Relaxed structures: NaAgC2

In NaAgC2, every Na atom was replaced by K or Rb. Each began in the structure of NaAgC2, and the atoms and the lattice relaxed within its symmetry.

NaAgC2 (P4/mmm), relaxed in vdW-DF2 (VASP):
{"group": "P4/mmm", "cell": {"a": 3.789, "c": 5.427}, "sites": [["Ag", "1d", 0.5, 0.5, 0.5], ["C", "2h", 0.5, 0.5, 0.1145], ["Na", "1a", 0, 0, 0]]}

NaAgC2 (P4/mmm), relaxed in optB86b-vdW (VASP):
{"group": "P4/mmm", "cell": {"a": 3.702, "c": 5.313}, "sites": [["Ag", "1d", 0.5, 0.5, 0.5], ["C", "2h", 0.5, 0.5, 0.1174], ["Na", "1a", 0, 0, 0]]}

NaAgC2 (P4/mmm), relaxed in PBE0 (VASP):
{"group": "P4/mmm", "cell": {"a": 3.778, "c": 5.327}, "sites": [["Ag", "1d", 0.5, 0.5, 0.5], ["C", "2h", 0.5, 0.5, 0.1161], ["Na", "1a", 0, 0, 0]]}

NaAgC2 (P4/mmm), relaxed in LDA (SIESTA):
{"group": "P4/mmm", "cell": {"a": 3.574, "c": 5.267}, "sites": [["Ag", "1d", 0.5, 0.5, 0.5], ["C", "2h", 0.5, 0.5, 0.1201], ["Na", "1a", 0, 0, 0]]}

KAgC2 (P4/mmm), relaxed in vdW-DF2 (VASP):
{"group": "P4/mmm", "cell": {"a": 4.306, "c": 5.408}, "sites": [["Ag", "1d", 0.5, 0.5, 0.5], ["C", "2h", 0.5, 0.5, 0.1149], ["K", "1a", 0, 0, 0]]}

KAgC2 (P4/mmm), relaxed in optB86b-vdW (VASP):
{"group": "P4/mmm", "cell": {"a": 4.208, "c": 5.3}, "sites": [["Ag", "1d", 0.5, 0.5, 0.5], ["C", "2h", 0.5, 0.5, 0.1177], ["K", "1a", 0, 0, 0]]}

KAgC2 (P4/mmm), relaxed in PBE0 (VASP):
{"group": "P4/mmm", "cell": {"a": 4.312, "c": 5.317}, "sites": [["Ag", "1d", 0.5, 0.5, 0.5], ["C", "2h", 0.5, 0.5, 0.1164], ["K", "1a", 0, 0, 0]]}

KAgC2 (P4/mmm), relaxed in LDA (SIESTA):
{"group": "P4/mmm", "cell": {"a": 4.099, "c": 5.255}, "sites": [["Ag", "1d", 0.5, 0.5, 0.5], ["C", "2h", 0.5, 0.5, 0.1206], ["K", "1a", 0, 0, 0]]}

RbAgC2 (P4/mmm), relaxed in vdW-DF2 (VASP):
{"group": "P4/mmm", "cell": {"a": 4.555, "c": 5.402}, "sites": [["Ag", "1d", 0.5, 0.5, 0.5], ["C", "2h", 0.5, 0.5, 0.1151], ["Rb", "1a", 0, 0, 0]]}

RbAgC2 (P4/mmm), relaxed in optB86b-vdW (VASP):
{"group": "P4/mmm", "cell": {"a": 4.441, "c": 5.296}, "sites": [["Ag", "1d", 0.5, 0.5, 0.5], ["C", "2h", 0.5, 0.5, 0.1178], ["Rb", "1a", 0, 0, 0]]}

RbAgC2 (P4/mmm), relaxed in PBE0 (VASP):
{"group": "P4/mmm", "cell": {"a": 4.549, "c": 5.315}, "sites": [["Ag", "1d", 0.5, 0.5, 0.5], ["C", "2h", 0.5, 0.5, 0.1164], ["Rb", "1a", 0, 0, 0]]}

RbAgC2 (P4/mmm), relaxed in LDA (SIESTA):
{"group": "P4/mmm", "cell": {"a": 4.324, "c": 5.252}, "sites": [["Ag", "1d", 0.5, 0.5, 0.5], ["C", "2h", 0.5, 0.5, 0.1208], ["Rb", "1a", 0, 0, 0]]}
